Relaxed structures: Pm-3m KTaO3(100) on P4mm BaTiO3(100)

2 cells of KTaO3(100) on 2 of BaTiO3(100), with [01-1] along [011]; the film is strained by +1.4% and −0.1% in the plane and +0.0% along its normal. The learned potential PET-MAD placed the film on the substrate, for up to three pairs of terminations. DFT then relaxed up to 6 Å on each side of the interface, with the rest of the substrate held and the rest of the film rigid, and the same atoms of each slab alone.

The interface (10 Ba, 10 K, 60 O, 10 Ta and 10 Ti atoms), relaxed in r2SCAN+rVV10:
100
Lattice="3.9762 4.0379 0 -3.9762 4.0379 0 0 0 53.76" pbc="T T F"
Ba 0.01 0.02 6.931
Ba 0.01 4.058 6.931
O -1.995 6.006 6.886
O 1.981 6.006 6.886
O -0.008 1.98 8.797
Ti -1.972 2.074 8.779
Ti 2.004 2.074 8.779
O -1.99 3.969 8.789
O 1.986 3.969 8.789
O -0.008 6.018 8.797
Ba 0.004 0.014 10.836
Ba 0.004 4.052 10.836
O -1.99 6.01 10.826
O 1.986 6.01 10.826
O 0 1.974 12.797
Ti -1.988 2.087 12.797
Ti 1.988 2.087 12.797
O -1.988 3.953 12.797
O 1.988 3.953 12.797
O 0 6.012 12.797
Ba 0 0.013 14.785
Ba 0 4.051 14.785
O -1.988 6.012 14.785
O 1.988 6.012 14.785
O 0 1.974 16.773
Ti -1.988 2.087 16.773
Ti 1.988 2.087 16.773
O -1.988 3.953 16.773
O 1.988 3.953 16.773
O 0 6.012 16.773
Ba 0 0.013 18.761
Ba 0 4.051 18.761
O -1.988 6.012 18.761
O 1.988 6.012 18.761
O 0.049 1.968 20.749
Ti 1.925 2.099 20.695
O 2.003 3.938 20.745
Ti -2.054 2.101 20.786
O -1.97 3.947 20.756
O 0.037 6.005 20.755
O -1.964 6.009 22.718
Ba -0.014 4.046 22.822
Ba 3.952 4.054 22.773
O 2.009 6.006 22.754
Ti 1.93 2.081 24.547
O 0.108 1.92 24.749
O -1.973 3.938 24.746
O 2.044 3.878 24.739
Ti -2.077 2.119 24.786
O 0.046 6.006 24.763
K 3.956 4.044 26.622
O 2.018 6.017 26.779
Ta -1.959 2.065 28.602
O 0.063 1.955 28.703
O 2.025 3.947 28.715
O -1.983 4.041 28.7
O -0.019 6.033 28.695
Ta -1.961 6.08 28.917
K -3.952 4.036 30.738
K 0.028 4.037 30.715
O -1.964 2.004 30.775
O -1.961 6.043 30.765
Ta -1.962 2.01 32.755
O 0.026 2.01 32.755
O -1.962 4.029 32.755
O 2.014 4.029 32.755
Ta -1.962 6.048 32.755
O 0.026 6.048 32.755
O -1.962 2.01 34.746
K -3.95 4.029 34.746
K 0.026 4.029 34.746
O -1.962 6.048 34.746
Ta -1.962 2.01 36.737
O 0.026 2.01 36.737
O -1.962 4.029 36.737
O 2.014 4.029 36.737
Ta -1.962 6.048 36.737
O 0.026 6.048 36.737
O -1.962 2.01 38.728
K -3.95 4.029 38.728
K 0.026 4.029 38.728
O -1.962 6.048 38.728
Ta -1.962 2.01 40.719
O 0.026 2.01 40.719
O -1.962 4.029 40.719
O 2.014 4.029 40.719
Ta -1.962 6.048 40.719
O 0.026 6.048 40.719
O -1.96 2.007 42.72
K 0.026 4.028 42.74
O -1.963 6.046 42.677
K -3.95 4.026 42.768
Ta -1.962 2.01 44.565
O -0.024 2.03 44.835
O -1.94 3.963 44.824
O 1.993 4.084 44.824
O 0.077 6.019 44.828
Ta -1.964 6.05 44.963
O -1.958 6.045 46.742
K 0.027 4.03 46.871

The strained slab of Pm-3m KTaO3(100) alone (10 K, 30 O and 10 Ta atoms), relaxed in r2SCAN+rVV10:
50
Lattice="3.9762 4.0379 0 -3.9762 4.0379 0 0 0 33.6" pbc="T T F"
K -3.952 4.037 6.707
O -1.959 2.013 6.805
Ta -1.958 2.03 8.586
O 0.08 1.983 8.701
O 2.039 3.968 8.712
O -1.984 4.088 8.71
O -0.023 6.07 8.7
Ta -1.959 6.061 8.977
O -1.96 2.015 10.848
K -3.947 4.037 10.802
K 0.029 4.037 10.775
O -1.959 6.055 10.816
Ta -1.96 2.017 12.817
O 0.029 2.017 12.817
O -1.96 4.036 12.817
O 2.017 4.036 12.817
Ta -1.96 6.055 12.817
O 0.028 6.055 12.817
O -1.96 2.017 14.808
K -3.948 4.036 14.808
K 0.029 4.036 14.808
O -1.96 6.055 14.808
Ta -1.96 2.017 16.799
O 0.029 2.017 16.799
O -1.96 4.036 16.799
O 2.017 4.036 16.799
Ta -1.96 6.055 16.799
O 0.028 6.055 16.799
O -1.96 2.017 18.79
K -3.948 4.036 18.79
K 0.029 4.036 18.79
O -1.96 6.055 18.79
Ta -1.96 2.017 20.78
O 0.029 2.017 20.78
O -1.96 4.036 20.78
O 2.017 4.036 20.78
Ta -1.96 6.055 20.78
O 0.028 6.055 20.78
O -1.96 6.053 22.739
O -1.957 2.014 22.782
K -3.947 4.034 22.83
K 0.029 4.035 22.802
Ta -1.959 2.017 24.627
O -0.021 2.037 24.897
O -1.938 3.971 24.886
O 1.996 4.091 24.885
O 0.08 6.026 24.89
Ta -1.961 6.057 25.025
O -1.955 6.053 26.803
K 0.03 4.037 26.933

The interface (10 Ba, 10 K, 60 O, 10 Ta and 10 Ti atoms), relaxed in r2SCAN+rVV10:
100
Lattice="3.9762 4.0379 0 -3.9762 4.0379 0 0 0 53.76" pbc="T T F"
O 0.096 1.929 6.529
O 0.096 5.967 6.529
O -1.941 3.887 6.551
O 2.035 3.887 6.551
Ti -2.064 2.096 6.662
Ti 1.912 2.096 6.662
Ba -0.019 4.047 8.462
Ba 3.957 4.047 8.462
O -1.966 6.004 8.542
O 2.011 6.004 8.542
O 0.048 1.962 10.529
Ti -2.057 2.101 10.547
Ti 1.919 2.101 10.547
O -1.969 3.935 10.532
O 2.007 3.935 10.532
O 0.048 6 10.529
Ba 0 0.013 12.515
Ba 0 4.051 12.515
O -1.988 6.012 12.515
O 1.988 6.012 12.515
O 0 1.974 14.503
Ti -1.988 2.087 14.503
Ti 1.988 2.087 14.503
O -1.988 3.953 14.503
O 1.988 3.953 14.503
O 0 6.012 14.503
Ba 0 0.013 16.491
Ba 0 4.051 16.491
O -1.988 6.012 16.491
O 1.988 6.012 16.491
O 0 1.974 18.479
Ti -1.988 2.087 18.479
Ti 1.988 2.087 18.479
O -1.988 3.953 18.479
O 1.988 3.953 18.479
O 0 6.012 18.479
Ba 0.003 0.014 20.447
Ba 0.004 4.051 20.434
O -1.989 6.012 20.443
O 1.99 6.016 20.461
O -0.009 1.994 22.474
Ti -1.975 2.08 22.482
Ti 2.001 2.082 22.501
O -1.98 3.966 22.474
O 1.982 3.981 22.476
O 0.006 6.014 22.466
Ba 0.01 4.065 24.302
Ba 0.009 0.019 24.397
O -1.98 6.011 24.36
O 1.984 6.023 24.431
K -1.898 2.125 27.057
O 0.099 0.102 27.165
Ta 0.109 0.134 28.959
O 0.087 2.183 29.071
O -1.832 4.123 29.06
O 2.045 4.165 29.064
O 0.126 6.106 29.078
Ta 0.108 4.163 29.326
K -1.881 2.139 31.148
K 2.097 2.14 31.123
O 0.108 0.116 31.186
O 0.106 4.154 31.166
Ta 0.108 0.118 33.163
O 0.108 2.137 33.163
O -1.88 4.156 33.163
Ta 0.108 4.156 33.163
O 2.096 4.156 33.163
O 0.108 6.175 33.163
O 0.108 0.118 35.154
K -1.88 2.137 35.154
K 2.096 2.137 35.154
O 0.108 4.156 35.154
Ta 0.108 0.118 37.145
O 0.108 2.137 37.145
O -1.88 4.156 37.145
Ta 0.108 4.156 37.145
O 2.096 4.156 37.145
O 0.108 6.175 37.145
O 0.108 0.118 39.136
K -1.88 2.137 39.136
K 2.096 2.137 39.136
O 0.108 4.156 39.136
Ta 0.108 0.118 41.127
O 0.108 2.137 41.127
O -1.88 4.156 41.127
Ta 0.108 4.156 41.127
O 2.096 4.156 41.127
O 0.108 6.175 41.127
O 0.111 0.115 43.128
K 2.096 2.136 43.148
O 0.107 4.154 43.085
K -1.879 2.134 43.176
Ta 0.108 0.118 44.973
O 0.13 2.071 45.232
O 2.147 4.127 45.236
O -1.93 4.176 45.243
O 0.087 6.23 45.232
Ta 0.107 4.158 45.371
O 0.112 4.153 47.15
K 2.098 2.138 47.279
